Relaxed point defects in Hf7ZrO16 (I-4m2)

Each is one defect in a periodic cell, named by the atoms that it adds and removes. Nearby atoms may have rearranged, and its site needn't be the most stable one. Unless it was free, the lattice is the bulk crystal's, which may come from another functional.

N in place of one O atom (Hf28NO63Zr4, charge +3), loosely relaxed in r2SCAN:
96
Lattice="-7.1596 -7.1596 0 7.1596 -7.1596 0 0 0 10.4115" pbc="T T T"
Hf 0.02 -10.681 0.013
Hf 3.562 -7.318 0.075
Zr 3.543 -3.552 0.12
O -0.324 -12.49 0.828
O -0.041 -1.787 0.789
O 3.565 -9.12 1.048
O -4.043 -5.54 1.032
O 3.56 -5.458 1.033
O -0.118 -8.892 1.056
O 0.199 -5.392 1.105
O -3.641 -8.685 1.303
O 5.26 -7.268 1.436
O 1.831 -7.296 1.522
O -1.752 -6.939 1.506
O -1.736 -3.668 1.52
O 1.581 -10.731 1.576
O -1.969 -10.634 1.676
N 0.645 -0.957 1.716
O 1.98 -3.599 1.797
Hf 5.167 -9.016 2.548
Hf -1.739 -8.74 2.485
Hf 1.873 -5.508 2.541
Hf 5.387 -5.396 2.508
Hf 1.707 -9.008 2.659
Hf -5.209 -5.224 2.743
Hf -1.574 -5.296 2.764
Hf -5.012 -9.099 2.901
O 0.082 -1.369 3.003
O 0.085 -12.842 3.336
O 3.491 -9.072 3.619
O -3.397 -4.953 3.553
O -0.077 -8.986 3.704
O 3.53 -5.302 3.69
O 0.192 -5.218 3.757
O -3.196 -9.063 3.906
O -5.061 -7.156 4.018
O 5.263 -7.191 4.025
O 1.76 -10.807 4.146
O 1.791 -7.205 4.111
O -1.58 -3.331 4.145
O -1.767 -6.975 4.153
O -1.601 -11.182 4.254
O 1.852 -3.221 4.472
Zr -0.023 -14.211 4.993
Hf -3.346 -10.778 5.207
Zr 0.019 -7.181 5.239
Hf 3.574 -7.035 5.186
Hf -3.466 -3.55 5.197
Hf 0.055 -10.678 5.267
Hf 0.067 -3.62 5.391
Hf -3.512 -7.332 5.451
O -0.209 -1.681 5.912
O 0.396 -12.522 6.018
O 3.668 -8.83 6.163
O -3.494 -5.392 6.172
O 0.059 -8.943 6.319
O -0.1 -5.443 6.345
O 3.451 -5.285 6.323
O -3.558 -9.141 6.472
O 5.383 -6.909 6.606
O 1.972 -10.673 6.747
O 1.813 -7.146 6.743
O -1.644 -10.778 6.761
O -1.839 -7.256 6.8
O -5.189 -7.246 6.847
O -1.81 -3.549 6.771
O 1.408 -3.534 7.059
Hf 5.338 -8.754 7.558
Hf 1.786 -12.511 7.676
Hf 1.846 -8.922 7.794
Hf -1.79 -5.36 7.796
Hf 1.764 -5.39 7.812
Hf -1.75 -9.001 7.901
Hf 5.215 -5.294 7.909
Hf -5.339 -8.952 8.035
O -0.022 -12.703 8.633
O -0.148 -1.595 8.64
O 3.621 -9.054 8.822
O -3.612 -5.52 8.802
O 0.094 -8.937 8.894
O 0.047 -5.359 8.935
O 3.448 -5.005 8.864
O -3.496 -8.92 9.027
O 5.128 -7.034 9.203
O 1.736 -10.866 9.328
O -1.695 -7.165 9.337
O 1.868 -7.127 9.324
O -1.739 -10.718 9.392
O -1.831 -3.838 9.386
O -5.413 -7.312 9.62
O 1.698 -3.274 9.636
Hf 6.963 -7.074 10.202
Hf -3.5 -7.153 10.314
Zr -3.637 -3.732 10.333
Hf 0.071 -7.14 10.36
Hf -0.097 -3.739 10.408

N in place of one O atom (Hf28NO63Zr4, atomic moments summing to 0.7 μB), loosely relaxed in r2SCAN:
96
Lattice="-7.1596 -7.1596 0 7.1596 -7.1596 0 0 0 10.4115" pbc="T T T"
Zr -3.566 -10.735 0.001
Hf 3.592 -7.16 0.003
Zr -3.566 -3.584 0.001
Hf 7.138 -7.16 0.053
O -0.129 -12.46 0.997
O -3.667 -8.902 1.024
O -0.03 -8.937 1
O 3.585 -8.931 1.012
O -3.667 -5.418 1.024
O -0.03 -5.382 1
O 3.585 -5.388 1.012
O -0.129 -1.859 0.997
O -1.87 -10.693 1.6
O 1.766 -10.704 1.578
O -1.841 -7.16 1.57
O 1.765 -7.16 1.578
O 5.394 -7.16 1.6
O -1.87 -3.626 1.6
O 1.766 -3.615 1.578
N -5.574 -7.16 1.669
Hf -1.766 -12.508 2.583
Hf 1.816 -12.468 2.606
Hf -1.81 -8.928 2.611
Hf 1.793 -8.934 2.624
Hf -1.81 -5.391 2.612
Hf 1.793 -5.386 2.623
Hf 1.816 -1.851 2.606
Hf -1.766 -1.811 2.583
O 0.018 -12.491 3.617
O -3.589 -9.021 3.632
O -0.021 -8.916 3.598
O 3.596 -8.935 3.6
O -0.021 -5.403 3.598
O 3.596 -5.384 3.6
O -3.589 -5.298 3.632
O 0.018 -1.828 3.617
O -1.779 -10.755 4.193
O 1.786 -10.656 4.203
O -5.342 -7.16 4.219
O -1.846 -7.16 4.175
O 1.806 -7.16 4.176
O 5.386 -7.159 4.179
O 1.786 -3.662 4.202
O -1.779 -3.564 4.193
Hf -0.001 -10.757 5.198
Hf 3.586 -10.73 5.206
Zr -7.153 -7.16 5.209
Zr -0.013 -7.16 5.196
Hf 3.598 -7.159 5.177
Hf -0.001 -3.562 5.197
Hf 3.586 -3.589 5.206
Hf -3.585 -7.159 5.258
O 0.026 -12.519 6.237
O -3.548 -8.959 6.22
O -0.009 -8.978 6.214
O 3.565 -8.93 6.206
O -3.548 -5.36 6.22
O 3.564 -5.389 6.206
O -0.01 -5.341 6.214
O 0.026 -1.799 6.237
O -1.796 -10.763 6.794
O 1.826 -10.75 6.796
O -1.776 -7.16 6.791
O 1.767 -7.16 6.786
O 5.373 -7.16 6.79
O -1.796 -3.556 6.794
O 1.826 -3.569 6.796
O -5.317 -7.16 6.868
Hf -1.773 -12.542 7.819
Hf 1.8 -12.513 7.84
Hf -1.758 -8.965 7.789
Hf 1.816 -8.95 7.778
Hf -1.758 -5.354 7.789
Hf 1.816 -5.37 7.778
Hf -1.773 -1.777 7.819
Hf 1.8 -1.806 7.84
O 0.003 -12.571 8.821
O 0.039 -8.953 8.804
O 3.585 -8.989 8.811
O -3.545 -8.907 8.815
O -3.545 -5.412 8.815
O 0.039 -5.366 8.804
O 3.585 -5.33 8.811
O 0.004 -1.748 8.821
O 1.783 -10.79 9.382
O -1.764 -10.716 9.382
O -1.721 -7.16 9.371
O 1.827 -7.16 9.379
O 5.334 -7.16 9.385
O -1.764 -3.603 9.382
O 1.783 -3.529 9.382
O -5.353 -7.16 9.542
Hf 0.01 -10.712 10.399
Hf -3.479 -7.16 10.361
Hf 0.057 -7.16 10.397
Hf 0.01 -3.607 10.399

N in place of one O atom (Hf28NO63Zr4, charge +2, atomic moments summing to 0.7 μB), loosely relaxed in r2SCAN:
96
Lattice="-7.1596 -7.1596 0 7.1596 -7.1596 0 0 0 10.4115" pbc="T T T"
Hf 0.057 -10.89 0.144
Hf 3.64 -7.361 0.135
Hf 0.074 -3.819 0.138
Hf -3.522 -7.327 0.217
O -0.547 -8.938 0.692
O 3.109 -5.417 0.711
O -4.073 -5.342 0.666
O -0.313 -1.792 0.791
O 0.02 -12.744 1.162
O -3.617 -9.205 1.214
O 3.634 -9.195 1.201
O 0.008 -5.652 1.193
O -1.792 -10.976 1.393
O 1.784 -7.45 1.378
O -1.713 -3.803 1.358
O -5.246 -7.31 1.692
O 1.277 -10.654 1.846
O 4.977 -7.169 1.84
O -2.256 -7.139 1.903
O 1.313 -3.64 1.869
Hf -1.743 -9.11 2.438
Hf 1.857 -5.6 2.428
Hf -1.648 -1.958 2.413
Hf -5.294 -5.378 2.458
Hf -1.621 -12.576 2.704
Hf 1.989 -9.001 2.75
Hf -1.587 -5.424 2.733
Hf 1.92 -1.964 2.71
O -3.488 -4.661 3.159
O -0.008 -8.481 3.289
O 3.552 -4.866 3.275
O 0.098 -1.19 3.404
O 0.173 -12.527 3.777
O -3.436 -8.863 3.816
O 3.878 -8.921 3.802
O 0.256 -5.383 3.794
O -1.577 -10.689 3.99
O 2.05 -7.173 3.979
O -1.439 -3.502 3.959
O 1.805 -10.273 4.443
O 5.24 -6.622 4.439
O -1.83 -6.646 4.495
N -4.776 -6.233 4.459
O 1.782 -3.127 4.484
Hf -3.313 -3.533 4.938
Hf -3.414 -10.863 5.027
Zr 0.153 -7.255 5.041
Zr 7.007 -7.236 5.201
Hf 0.074 -10.91 5.332
Hf 3.579 -7.346 5.377
Hf 0.104 -3.828 5.367
Hf -3.403 -7.523 5.461
O -4.259 -5.466 5.489
O -0.521 -8.975 5.911
O 3.084 -5.388 5.923
O -0.482 -1.902 5.939
O 0.043 -12.738 6.413
O 3.597 -9.186 6.389
O -0.004 -5.645 6.43
O -3.582 -9.317 6.453
O -1.875 -3.922 6.528
O -1.777 -11.04 6.589
O 1.799 -7.426 6.616
O -5.288 -7.414 6.685
O 5.115 -7.188 6.938
O 1.368 -10.76 7.044
O -2.248 -7.193 7.107
O 1.288 -3.596 7.115
Hf -1.716 -2.043 7.639
Hf -1.725 -9.204 7.682
Hf -5.372 -5.58 7.713
Hf 1.844 -5.565 7.669
Hf -1.617 -12.612 7.956
Hf -5.209 -9.048 8.011
Hf 1.965 -9.044 7.956
Hf -1.599 -5.48 7.965
O -3.602 -4.929 8.378
O -0.011 -8.498 8.51
O 3.588 -4.953 8.497
O -0.028 -1.322 8.529
O 0.235 -12.527 8.991
O -3.333 -8.933 9.016
O 3.84 -8.931 8.963
O 0.248 -5.394 9.017
O -1.538 -10.757 9.186
O 2.03 -7.18 9.208
O -1.524 -3.595 9.157
O -5.175 -7.184 9.333
O 1.78 -10.263 9.67
O -1.822 -6.656 9.709
O 5.356 -6.71 9.658
O 1.782 -3.142 9.695
Hf 0.162 -7.252 10.238
Zr -3.389 -3.66 10.231
Zr -3.404 -10.832 10.258
Hf -7.035 -7.218 10.275

N in place of one O atom (Hf28NO63Zr4, charge +1), loosely relaxed in r2SCAN:
96
Lattice="-7.1596 -7.1596 0 7.1596 -7.1596 0 0 0 10.4115" pbc="T T T"
Hf 0.063 -10.836 0.034
Hf 0.057 -3.55 0.032
Hf 3.689 -7.205 0.07
Hf -0.003 -0.028 0.061
O 0.16 -9.015 0.936
O 0.138 -5.376 0.941
O 3.601 -9.018 1.038
O -3.475 -8.897 1.015
O -3.432 -5.489 1.014
O 3.617 -5.378 1.02
O -0.063 -12.576 1.071
O -0.002 -1.803 1.064
O -1.537 -7.205 1.549
O 1.826 -10.873 1.572
O -1.766 -10.74 1.577
O -5.395 -7.165 1.616
O 1.842 -7.193 1.557
O 5.304 -7.198 1.614
O -1.75 -3.615 1.6
O 1.832 -3.534 1.573
Hf 1.755 -9.029 2.5
Hf -1.797 -5.45 2.541
Hf 1.745 -5.386 2.524
Hf -1.814 -8.951 2.581
Hf 5.276 -9.01 2.641
Hf 5.281 -5.375 2.596
Hf 1.735 -1.805 2.645
Hf -5.41 -5.421 2.711
O -0.089 -12.547 3.643
O 0.011 -9.031 3.565
O 3.474 -8.961 3.636
O -3.589 -8.872 3.601
O -3.546 -5.393 3.614
O 3.498 -5.282 3.617
O -0.02 -5.236 3.555
O -0.067 -1.69 3.628
O -1.781 -7.163 4.093
O 1.722 -7.085 4.123
O 1.754 -10.826 4.174
O -1.852 -10.718 4.186
O 5.231 -7.126 4.159
O -1.847 -3.456 4.225
O 1.736 -3.454 4.178
O -5.411 -7.087 4.349
Hf -0.043 -10.722 5.162
Hf 3.523 -10.723 5.229
Hf -3.52 -7.162 5.156
Zr -0.034 -7.166 5.174
Hf 3.452 -7.143 5.16
Zr 6.994 -7.148 5.159
Hf -0.041 -3.592 5.184
Hf 3.512 -3.58 5.201
O -0.272 -5.388 6.133
O -3.961 -8.911 6.17
O -0.207 -8.942 6.157
O 3.604 -8.877 6.234
O -3.898 -5.406 6.191
O 3.566 -5.402 6.221
O 0.102 -12.502 6.265
O 0.076 -1.781 6.259
O 1.767 -10.553 6.741
O 1.746 -7.161 6.734
O 1.687 -3.773 6.744
O -1.894 -10.722 6.785
O -2.011 -7.184 6.76
O 5.462 -7.129 6.791
O -1.899 -3.587 6.823
Hf -1.706 -12.496 7.79
Hf 1.81 -12.267 7.841
Hf -1.688 -8.936 7.833
Hf -1.705 -5.396 7.824
Hf -1.716 -1.768 7.766
Hf 1.949 -8.87 7.87
O -5.477 -7.168 7.877
Hf 1.941 -5.451 7.871
Hf 1.796 -2.063 7.852
O 0.109 -8.803 8.746
O 0.097 -5.569 8.73
O -3.541 -9.033 8.787
O -3.555 -5.356 8.802
O 3.714 -5.317 8.839
O 0.006 -12.406 8.871
O 3.72 -9.018 8.856
O -0.026 -1.967 8.864
O 1.837 -10.712 9.353
O -1.674 -10.607 9.394
N -5.398 -7.2 9.356
O -1.755 -7.196 9.354
O 1.967 -7.172 9.37
O 5.436 -7.178 9.389
O -1.683 -3.813 9.429
O 1.827 -3.648 9.354
Hf -3.541 -7.192 10.309
Zr -3.477 -10.704 10.405
Hf 0.082 -7.193 10.36
Zr -3.473 -3.685 10.41

One O vacancy (Hf28O63Zr4, charge -2), loosely relaxed in r2SCAN:
95
Lattice="-7.1596 -7.1596 0 7.1596 -7.1596 0 0 0 10.4115" pbc="T T T"
Hf -0.007 -10.71 0.012
Zr 3.561 -10.723 0.008
Hf -3.566 -7.167 0.026
Hf -0.014 -3.631 0.009
Hf 7.125 -7.172 0.06
O 0.021 -12.487 1.018
O -3.719 -8.968 0.999
O -0.171 -8.908 0.973
O 3.653 -8.894 1.024
O -3.737 -5.366 0.991
O -0.138 -5.43 0.966
O 3.617 -5.436 1.01
O 0.008 -1.851 1.019
O 1.759 -7.199 1.538
O -1.833 -10.74 1.617
O 1.738 -10.627 1.578
O -1.989 -7.163 1.616
O 5.519 -7.164 1.623
O 1.744 -3.704 1.572
O -1.825 -3.616 1.621
O -5.471 -7.178 1.734
Hf 1.786 -12.494 2.614
Hf -1.749 -8.933 2.618
Hf -1.744 -5.405 2.642
Hf 1.852 -5.438 2.644
Hf 5.381 -5.385 2.608
Hf 1.792 -1.856 2.618
Hf -1.78 -1.789 2.601
Hf 1.845 -8.928 2.685
O 0.045 -5.563 3.546
O -0.017 -12.542 3.628
O 3.636 -9.09 3.605
O -3.567 -8.954 3.599
O 0.02 -8.903 3.576
O -3.569 -5.397 3.591
O 3.63 -5.441 3.599
O -0.006 -1.827 3.625
O 1.81 -3.696 4.149
O -1.776 -10.72 4.212
O 1.79 -10.738 4.192
O -1.82 -7.187 4.216
O 1.888 -7.227 4.176
O 5.381 -7.226 4.198
O -1.705 -3.69 4.227
Zr -6.873 -7.176 5.025
Hf -3.821 -7.165 5.009
Hf 0.008 -10.849 5.228
Hf -3.578 -10.591 5.234
Zr -0.006 -7.149 5.198
Hf 3.667 -7.121 5.248
Hf -3.535 -3.661 5.218
Hf 0.068 -3.421 5.238
O 0.143 -9.05 6.171
O 3.492 -8.994 6.171
O -3.352 -8.828 6.232
O -3.396 -5.473 6.197
O 3.499 -5.272 6.171
O 0.133 -5.243 6.159
O -0.077 -12.573 6.293
O -0.141 -1.723 6.325
O 1.869 -10.85 6.789
O -1.78 -10.729 6.807
O -5.325 -7.133 6.761
O 1.793 -7.136 6.797
O -1.845 -3.556 6.813
O 1.849 -3.428 6.764
O -1.386 -7.148 6.905
O 5.055 -7.135 6.912
Hf 1.787 -8.974 7.69
Hf 1.772 -5.318 7.722
Hf -1.793 -12.513 7.806
Hf -5.407 -8.872 7.845
Hf -1.794 -8.921 7.793
Hf 5.36 -8.925 7.821
Hf -1.809 -5.368 7.754
Hf 1.757 -12.551 7.867
O 0.042 -8.966 8.798
O -3.589 -8.908 8.806
O 3.518 -8.945 8.815
O -3.562 -5.393 8.805
O -0.005 -5.313 8.782
O 3.546 -5.321 8.797
O -0.034 -12.578 8.853
O -0.018 -1.689 8.854
O 1.767 -7.099 9.349
O 1.757 -10.811 9.384
O -1.787 -10.723 9.4
O -1.802 -7.18 9.418
O -5.378 -7.136 9.446
O -1.79 -3.523 9.403
O 1.744 -3.525 9.367
O 5.337 -7.158 9.455
Hf 0.01 -7.173 10.344
Hf 3.52 -7.171 10.352
Zr 3.552 -3.606 10.403

One O vacancy (Hf28O63Zr4, charge -4), loosely relaxed in r2SCAN:
95
Lattice="-7.1596 -7.1596 0 7.1596 -7.1596 0 0 0 10.4115" pbc="T T T"
Zr -3.596 -10.698 0.016
Zr -3.607 -3.647 0.028
Hf 0.03 -3.527 0.021
Hf 0.054 -10.824 0.064
Hf -3.472 -7.171 0.053
Hf 0.02 -7.198 0.11
O 0.27 -9.017 0.926
O 0.275 -5.341 0.867
O -3.192 -8.958 0.963
O 3.577 -8.981 0.962
O -3.194 -5.383 0.969
O 3.572 -5.351 0.974
O 0.019 -12.65 1.111
O 0.018 -1.69 1.099
O 5.229 -7.166 1.398
O 1.919 -7.175 1.544
O 1.844 -3.455 1.548
O 1.846 -10.885 1.574
O -5.011 -7.17 1.617
O -1.566 -7.177 1.615
O -1.542 -3.602 1.726
O -1.572 -10.757 1.752
Hf 5.321 -8.872 2.495
Hf 5.315 -5.484 2.525
Hf 1.81 -5.287 2.52
Hf 1.816 -9.037 2.574
Hf -1.862 -8.946 2.72
Hf -1.858 -5.407 2.718
Hf 1.53 -12.707 2.796
Hf 1.519 -1.632 2.787
O 0.054 -5.678 3.433
O 3.659 -9.392 3.492
O 0.028 -8.73 3.474
O 3.621 -5.05 3.536
O -3.743 -8.873 3.588
O -3.735 -5.481 3.592
O -0.285 -12.318 3.782
O -0.295 -2.021 3.77
O 5.149 -7.181 4.009
O 1.989 -7.248 4.125
O 1.625 -3.657 4.136
O 1.649 -10.695 4.181
O -1.916 -7.177 4.207
O -1.842 -10.314 4.405
O -1.804 -4.065 4.394
Zr -7.035 -7.17 4.962
Hf -3.947 -7.165 5.047
Hf 3.478 -10.836 5.145
Zr 0.002 -7.165 5.059
Hf 3.422 -3.453 5.127
Hf -0.086 -10.882 5.326
Hf 3.587 -7.115 5.332
Hf -0.08 -3.426 5.327
O 3.436 -9.023 6.103
O 0.114 -5.316 6.13
O 3.419 -5.237 6.137
O 0.114 -8.996 6.153
O -3.514 -8.874 6.266
O -3.537 -5.461 6.259
O -0.143 -12.602 6.396
O -0.199 -1.707 6.388
O 1.747 -3.445 6.749
O 1.781 -10.839 6.776
O -5.373 -7.165 6.765
O -1.464 -7.154 6.803
O 1.804 -7.14 6.767
O -1.744 -10.749 6.93
O 5.031 -7.134 6.877
O -1.831 -3.555 6.891
Hf 1.738 -8.958 7.697
Hf -1.745 -8.894 7.729
Hf -1.772 -5.41 7.713
Hf 1.738 -5.326 7.718
Hf -5.303 -8.901 7.829
Hf -5.314 -5.407 7.812
Hf -1.736 -12.549 7.889
Hf 5.399 -8.908 7.87
O -0.043 -5.049 8.719
O -0.011 -9.151 8.775
O -3.481 -8.927 8.821
O 3.478 -8.817 8.754
O -3.498 -5.382 8.82
O 3.508 -5.444 8.767
O 0.071 -12.632 8.91
O 0.061 -1.695 8.892
O 1.642 -7.101 9.309
O 1.829 -3.459 9.349
O 1.816 -10.858 9.368
O -5.269 -7.171 9.432
O 5.378 -7.16 9.369
O -1.664 -7.138 9.37
O -1.759 -10.999 9.543
O -1.798 -3.286 9.528
Hf 3.478 -7.164 10.313
Hf 0.007 -0.01 10.358

One O vacancy (Hf28O63Zr4, charge -3, atomic moments summing to 0.7 μB), loosely relaxed in r2SCAN:
95
Lattice="-7.1596 -7.1596 0 7.1596 -7.1596 0 0 0 10.4115" pbc="T T T"
Hf -0.079 -3.512 0.022
Hf 3.436 -7.231 0.104
Hf -0.069 -10.838 0.163
O -3.164 -8.906 0.841
O -0.077 -8.972 0.945
O 0.248 -5.323 0.86
O 3.485 -5.336 0.937
O -3.455 -5.312 1.022
O 0.136 -12.684 1.06
O 3.658 -9.035 1.065
O -0.015 -1.649 1.12
O 5.268 -7.102 1.503
O 1.881 -3.416 1.542
O -1.705 -10.86 1.631
O 1.733 -10.773 1.567
O 1.844 -7.298 1.626
O -1.602 -7.071 1.578
O -4.954 -7.249 1.674
O -1.468 -3.605 1.759
Hf 1.784 -5.265 2.415
Hf -1.773 -8.873 2.491
Hf 5.387 -8.87 2.546
Hf -5.412 -5.513 2.651
Hf -1.746 -5.375 2.721
Hf 5.265 -5.412 2.728
Hf 1.859 -9.078 2.766
Hf 1.667 -1.72 2.811
O 0.138 -5.799 3.44
O -0.064 -9.241 3.536
O -3.57 -9.001 3.528
O 3.436 -5.715 3.524
O 3.742 -9.389 3.583
O -3.597 -5.501 3.618
O -0.058 -12.487 3.651
O -0.162 -2.01 3.766
O 5.342 -7.236 4.113
O 1.753 -3.741 4.083
O -1.969 -10.982 4.24
O 1.8 -10.829 4.234
O -1.799 -7.277 4.169
O 1.87 -7.683 4.339
O -1.645 -4.069 4.407
Zr -6.897 -7.213 5.011
Hf -3.778 -7.188 5.043
Hf -0.109 -10.833 5.129
Hf -3.713 -10.505 5.216
Zr 0.016 -7.135 5.178
Hf -3.524 -3.714 5.233
Hf 3.602 -7.089 5.254
Hf 0.072 -3.406 5.338
O 0.373 -5.298 6.063
O 3.523 -5.231 6.113
O 0.157 -9.054 6.156
O 3.612 -9.028 6.197
O -3.181 -8.806 6.153
O -3.381 -5.528 6.233
O -0.012 -12.552 6.296
O -0.144 -1.702 6.45
O 1.973 -10.877 6.799
O -1.667 -10.69 6.794
O -5.295 -7.167 6.76
O 5.058 -7.106 6.842
O 1.868 -3.362 6.774
O 1.943 -7.151 6.857
O -1.325 -7.073 6.903
O -1.794 -3.582 6.887
Hf 1.742 -9.025 7.628
Hf 1.755 -5.322 7.742
Hf 5.293 -5.309 7.721
Hf 1.621 -12.577 7.813
Hf -1.751 -8.888 7.782
Hf 5.199 -8.907 7.798
Hf -1.893 -5.387 7.853
Hf 1.613 -1.693 7.937
O -3.589 -8.755 8.709
O -0.031 -5.026 8.677
O 3.559 -4.952 8.677
O 0.104 -8.642 8.755
O -3.713 -5.385 8.834
O -0.157 -12.643 8.864
O 3.374 -8.93 8.872
O -0.198 -1.689 8.937
O 1.578 -10.811 9.336
O -1.689 -10.539 9.384
O -5.487 -7.173 9.449
O 5.129 -7.114 9.367
O -1.778 -6.962 9.422
O 1.801 -6.76 9.444
O 1.719 -3.266 9.416
O -1.92 -3.511 9.512
Zr -3.608 -10.669 10.337
Hf 6.915 -7.16 10.335
Zr 3.373 -10.779 10.371
Hf 0.004 -7.186 10.396
Hf -3.617 -7.118 10.405

One O vacancy (Hf28O63Zr4, charge -1, atomic moments summing to 0.7 μB), loosely relaxed in r2SCAN:
95
Lattice="-7.1596 -7.1596 0 7.1596 -7.1596 0 0 0 10.4115" pbc="T T T"
Zr 3.547 -10.739 0.024
Zr 3.535 -3.591 0.024
Hf 7.087 -7.169 0.125
O -3.957 -8.912 0.907
O -0.262 -8.895 0.947
O -3.96 -5.402 0.907
O -0.148 -12.437 1.023
O -0.223 -5.444 0.957
O -0.127 -1.888 1.039
O 3.564 -8.913 1.053
O 3.548 -5.427 1.054
O -2.008 -10.677 1.644
O 1.64 -10.625 1.577
O -2.103 -7.16 1.591
O 1.721 -7.189 1.558
O 5.4 -7.169 1.643
O -1.953 -3.664 1.633
O 1.661 -3.712 1.583
O -5.746 -7.164 1.804
Hf -1.774 -12.504 2.593
Hf 1.77 -12.473 2.591
Hf -1.718 -8.891 2.642
Hf 1.766 -1.861 2.58
Hf -1.758 -1.82 2.605
Hf 1.908 -8.926 2.678
Hf -1.702 -5.44 2.661
Hf 1.905 -5.435 2.652
O -3.603 -8.888 3.54
O 0.102 -5.577 3.549
O -3.593 -5.469 3.533
O 3.669 -9.178 3.631
O 0.077 -8.861 3.561
O -0.029 -12.525 3.651
O 3.652 -5.295 3.665
O -0.01 -1.833 3.667
O 1.814 -10.786 4.185
O -1.725 -10.634 4.207
O -1.764 -7.186 4.185
O 1.995 -7.224 4.17
O 5.38 -7.212 4.205
O -1.674 -3.767 4.22
O 1.817 -3.598 4.174
Hf -3.74 -7.167 5.022
Zr -6.89 -7.162 5.058
Hf 0.031 -10.842 5.23
Hf -3.546 -10.65 5.2
Zr 0.076 -7.169 5.188
Hf -3.521 -3.655 5.2
Hf 3.709 -7.121 5.314
Hf 0.058 -3.465 5.263
O 0.291 -9.052 6.139
O -3.263 -8.854 6.128
O -3.269 -5.487 6.122
O 0.258 -5.282 6.142
O 3.629 -9.007 6.208
O 3.613 -5.272 6.232
O 0.036 -12.574 6.309
O -0.018 -1.731 6.336
O -5.253 -7.165 6.741
O 1.995 -10.873 6.793
O -1.667 -10.73 6.814
O 1.911 -7.151 6.812
O -1.708 -3.582 6.808
O 1.922 -3.429 6.786
O -1.317 -7.171 6.877
O 5.188 -7.135 6.918
Hf 1.81 -9.007 7.716
Hf 1.788 -5.318 7.74
Hf 5.334 -8.956 7.814
Hf -1.809 -8.924 7.783
Hf -1.811 -5.408 7.757
Hf 5.338 -5.34 7.843
Hf 1.701 -12.576 7.863
Hf 1.677 -1.733 7.892
O -3.608 -8.829 8.743
O -3.593 -5.477 8.747
O 0.05 -8.958 8.774
O 3.557 -8.936 8.846
O 0.017 -5.318 8.774
O 3.552 -5.291 8.845
O -0.053 -12.474 8.873
O -0.085 -1.763 8.898
O 1.763 -10.764 9.36
O -1.831 -10.644 9.41
O -1.784 -7.159 9.374
O -5.474 -7.145 9.434
O 1.787 -7.099 9.366
O -1.84 -3.62 9.397
O 1.726 -3.508 9.371
O 5.331 -7.101 9.471
Hf -3.572 -7.157 10.337
Hf 0.02 -7.172 10.33
Hf -0.009 -10.682 10.38
Hf 3.531 -7.172 10.388
Hf -0.043 -3.654 10.396

One O vacancy (Hf28O63Zr4, charge +2), relaxed in HSE06:
95
Lattice="-7.1596 -7.1596 0 7.1596 -7.1596 0 0 0 10.4115" pbc="T T T"
Hf 0.011 -10.766 0.024
Hf 0.033 -7.161 0.004
Hf 3.534 -7.162 0.009
Zr -3.599 -3.603 0.001
Hf 0.011 -3.556 0.023
Zr 3.56 -3.561 0
O 0.256 -12.638 1.049
O -0.041 -8.946 1.016
O 3.611 -8.926 1.036
O -0.043 -5.376 1.016
O 3.615 -5.398 1.034
O 0.26 -1.686 1.048
O -3.848 -8.818 1.064
O -3.849 -5.505 1.064
O -1.83 -7.162 1.532
O 1.772 -7.161 1.55
O 5.443 -7.163 1.538
O -1.78 -10.746 1.595
O 1.786 -10.634 1.586
O 1.788 -3.691 1.585
O -1.782 -3.578 1.595
Hf -1.752 -8.934 2.614
Hf 1.796 -8.89 2.628
Hf 5.334 -8.936 2.626
Hf -1.752 -5.389 2.615
Hf 1.797 -5.433 2.629
Hf 5.336 -5.389 2.623
Hf 1.796 -12.318 2.693
Hf 1.796 -2.007 2.692
O -0.02 -12.507 3.638
O -3.545 -9.042 3.635
O 3.574 -8.97 3.636
O 0.005 -8.931 3.628
O 0.006 -5.394 3.628
O 3.576 -5.358 3.635
O -3.546 -5.285 3.635
O -0.02 -1.822 3.638
O -5.333 -7.164 3.928
O -1.819 -7.163 4.137
O 5.352 -7.165 4.144
O -1.775 -10.756 4.203
O 1.78 -10.782 4.174
O 1.813 -7.163 4.162
O -1.775 -3.571 4.204
O 1.781 -3.546 4.172
Hf -0.021 -10.779 5.225
Hf -3.55 -10.707 5.227
Zr -7.15 -7.162 5.172
Hf -3.595 -7.162 5.171
Zr -0.01 -7.163 5.215
Hf 3.59 -7.163 5.23
Hf -3.551 -3.618 5.228
Hf -0.02 -3.546 5.225
O -0.008 -12.539 6.236
O 0.011 -8.982 6.235
O 3.572 -8.956 6.23
O -3.577 -8.917 6.217
O -3.574 -5.408 6.217
O 3.571 -5.369 6.229
O 0.01 -5.344 6.235
O -0.007 -1.786 6.235
O -5.38 -7.162 6.749
O 1.813 -10.774 6.796
O -1.816 -10.739 6.788
O -1.742 -7.163 6.754
O 1.786 -7.163 6.771
O 5.335 -7.162 6.754
O -1.814 -3.586 6.789
O 1.811 -3.551 6.794
Hf 1.786 -8.964 7.769
Hf 5.312 -8.95 7.797
Hf -1.735 -8.947 7.798
Hf -5.376 -5.382 7.84
Hf -1.735 -5.379 7.796
Hf 1.786 -5.361 7.769
Hf 5.312 -5.374 7.796
Hf 1.783 -1.783 7.838
O -0.057 -12.619 8.825
O 0.042 -9.024 8.835
O 3.531 -9.046 8.837
O -3.529 -8.891 8.826
O -3.528 -5.431 8.826
O 0.042 -5.299 8.835
O 3.531 -5.277 8.836
O -0.056 -1.704 8.824
O -1.692 -7.162 9.322
O 5.247 -7.162 9.325
O 1.769 -10.887 9.402
O -1.775 -10.748 9.417
O 1.792 -7.161 9.364
O -1.775 -3.573 9.418
O 1.769 -3.436 9.4
O -5.369 -7.16 9.483
Hf -3.479 -7.162 10.291
Hf 7.041 -7.162 10.29
